Relaxed structures from a DFT study of CCHC adsorbed on Ni(111)

They can include metastable forms and reference structures, such as a clean host or a free molecule. Learned potentials proposed many of the starting structures, and made any amorphous part.

A slab (C3HNi64, net moment 37.4 μB), relaxed in rev-vdW-DF2 with the first 32 atoms held:
68
Lattice="9.8909 0 0 -4.9455 8.5658 0 0 0 22.5" pbc="T T F"
Ni 0 0 6
Ni 2.473 0 6
Ni 4.946 0 6
Ni 7.418 0 6
Ni -1.236 2.141 6
Ni 1.236 2.141 6
Ni 3.709 2.141 6
Ni 6.182 2.141 6
Ni -2.473 4.283 6
Ni 0 4.283 6
Ni 2.473 4.283 6
Ni 4.946 4.283 6
Ni -3.709 6.424 6
Ni -1.236 6.424 6
Ni 1.236 6.424 6
Ni 3.709 6.424 6
Ni 0 1.428 8.019
Ni 2.473 1.428 8.019
Ni 4.946 1.428 8.019
Ni 7.418 1.428 8.019
Ni -1.236 3.569 8.019
Ni 1.236 3.569 8.019
Ni 3.709 3.569 8.019
Ni 6.182 3.569 8.019
Ni -2.473 5.71 8.019
Ni 0 5.71 8.019
Ni 2.473 5.71 8.019
Ni 4.946 5.71 8.019
Ni -3.709 7.852 8.019
Ni -1.236 7.852 8.019
Ni 1.236 7.852 8.019
Ni 3.709 7.852 8.019
Ni 1.242 0.705 10.032
Ni 3.716 0.7 10.024
Ni 8.657 0.708 10.034
Ni 4.954 2.839 10.019
Ni 7.418 2.848 10.035
Ni 0.002 2.854 10.031
Ni 2.484 2.855 10.027
Ni -1.24 4.994 10.031
Ni 1.233 5.001 10.024
Ni 3.704 5.003 10.021
Ni 6.188 4.993 10.026
Ni -2.472 7.125 10.032
Ni 0.011 7.14 10.028
Ni 4.944 7.13 10.036
Ni 6.193 0.724 10.061
Ni 2.492 7.133 10.064
Ni 0.009 0.027 12.031
Ni -1.197 2.121 12.032
Ni 1.242 2.135 12.028
Ni 3.676 2.081 12.01
Ni 4.837 4.21 12.004
Ni 0.003 4.284 12.028
Ni 2.41 4.274 12.01
Ni -1.223 6.422 12.017
Ni 1.243 6.425 12.034
Ni -2.46 8.552 12.029
Ni 0.011 8.562 12.035
Ni 2.48 8.561 12.045
Ni -2.425 4.27 12.09
Ni -3.691 6.457 12.092
Ni 6.213 2.126 12.191
Ni 3.719 6.442 12.195
C 6.2 3.643 13.266
C 5.031 5.666 13.267
C 5.295 4.467 14.006
H 4.72 4.135 14.878

A slab (C3HNi64, net moment 37.4 μB), relaxed in rev-vdW-DF2 with the first 32 atoms held:
68
Lattice="9.8909 0 0 -4.9455 8.5658 0 0 0 22.5" pbc="T T F"
Ni 0 0 6
Ni 2.473 0 6
Ni 4.946 0 6
Ni 7.418 0 6
Ni -1.236 2.141 6
Ni 1.236 2.141 6
Ni 3.709 2.141 6
Ni 6.182 2.141 6
Ni -2.473 4.283 6
Ni 0 4.283 6
Ni 2.473 4.283 6
Ni 4.946 4.283 6
Ni -3.709 6.424 6
Ni -1.236 6.424 6
Ni 1.236 6.424 6
Ni 3.709 6.424 6
Ni 0 1.428 8.019
Ni 2.473 1.428 8.019
Ni 4.946 1.428 8.019
Ni 7.418 1.428 8.019
Ni -1.236 3.569 8.019
Ni 1.236 3.569 8.019
Ni 3.709 3.569 8.019
Ni 6.182 3.569 8.019
Ni -2.473 5.71 8.019
Ni 0 5.71 8.019
Ni 2.473 5.71 8.019
Ni 4.946 5.71 8.019
Ni -3.709 7.852 8.019
Ni -1.236 7.852 8.019
Ni 1.236 7.852 8.019
Ni 3.709 7.852 8.019
Ni 1.241 0.708 10.015
Ni 6.192 0.709 10.032
Ni -0.011 2.862 10.004
Ni 2.48 2.855 10.015
Ni 4.948 2.854 10.023
Ni 7.417 2.852 10.021
Ni -1.234 5 10.021
Ni 6.178 4.999 10.028
Ni -2.47 7.137 10.023
Ni 0.009 7.132 10.032
Ni 2.483 7.132 10.033
Ni 3.712 0.712 10.053
Ni 8.679 0.702 10.058
Ni 1.259 4.981 10.058
Ni 3.707 4.99 10.055
Ni 4.95 7.143 10.055
Ni 6.191 2.129 12.026
Ni 1.135 2.2 11.991
Ni 8.598 2.152 12.013
Ni -2.469 4.281 12.021
Ni -0.037 4.327 12.013
Ni 4.982 4.286 12.027
Ni -1.221 6.423 12.026
Ni 1.257 6.416 12.038
Ni 3.719 6.419 12.045
Ni 6.198 6.391 12.027
Ni 0.037 8.544 12.031
Ni 2.49 8.552 12.038
Ni 3.763 2.127 12.086
Ni -2.433 8.526 12.086
Ni 2.502 4.285 12.197
Ni 4.958 8.54 12.197
C 1.332 0.742 13.258
C 2.496 2.758 13.258
C 1.595 1.935 14.004
H 1.022 2.265 14.878

A slab (C3HNi64, net moment 37.4 μB), relaxed in rev-vdW-DF2 with the first 32 atoms held:
68
Lattice="9.8909 0 0 -4.9455 8.5658 0 0 0 22.5" pbc="T T F"
Ni 0 0 6
Ni 2.473 0 6
Ni 4.946 0 6
Ni 7.418 0 6
Ni -1.236 2.141 6
Ni 1.236 2.141 6
Ni 3.709 2.141 6
Ni 6.182 2.141 6
Ni -2.473 4.283 6
Ni 0 4.283 6
Ni 2.473 4.283 6
Ni 4.946 4.283 6
Ni -3.709 6.424 6
Ni -1.236 6.424 6
Ni 1.236 6.424 6
Ni 3.709 6.424 6
Ni 0 1.428 8.019
Ni 2.473 1.428 8.019
Ni 4.946 1.428 8.019
Ni 7.418 1.428 8.019
Ni -1.236 3.569 8.019
Ni 1.236 3.569 8.019
Ni 3.709 3.569 8.019
Ni 6.182 3.569 8.019
Ni -2.473 5.71 8.019
Ni 0 5.71 8.019
Ni 2.473 5.71 8.019
Ni 4.946 5.71 8.019
Ni -3.709 7.852 8.019
Ni -1.236 7.852 8.019
Ni 1.236 7.852 8.019
Ni 3.709 7.852 8.019
Ni 1.239 0.709 10.033
Ni 6.189 0.706 10.016
Ni 0.01 2.851 10.022
Ni 2.479 2.854 10.022
Ni 4.946 2.855 10.015
Ni 7.438 2.859 10.004
Ni -1.228 4.999 10.021
Ni 1.25 4.999 10.027
Ni -2.47 7.132 10.034
Ni 0.009 7.136 10.022
Ni 4.947 7.13 10.033
Ni 3.72 0.714 10.053
Ni 8.641 0.7 10.058
Ni 3.721 4.99 10.054
Ni 6.17 4.98 10.057
Ni 2.479 7.143 10.055
Ni -1.164 2.146 12.014
Ni 1.242 2.131 12.027
Ni 6.296 2.197 11.992
Ni -2.421 4.325 12.012
Ni 0.01 4.279 12.022
Ni 2.45 4.287 12.027
Ni -1.235 6.421 12.028
Ni 1.238 6.39 12.027
Ni 3.716 6.418 12.045
Ni 6.179 6.415 12.04
Ni -2.49 8.545 12.031
Ni 4.946 8.549 12.038
Ni 3.671 2.127 12.084
Ni -0.019 8.524 12.087
Ni 4.934 4.286 12.194
Ni 2.48 8.538 12.202
C 6.102 0.743 13.26
C 4.936 2.762 13.257
C 5.834 1.937 14.004
H 6.41 2.27 14.874
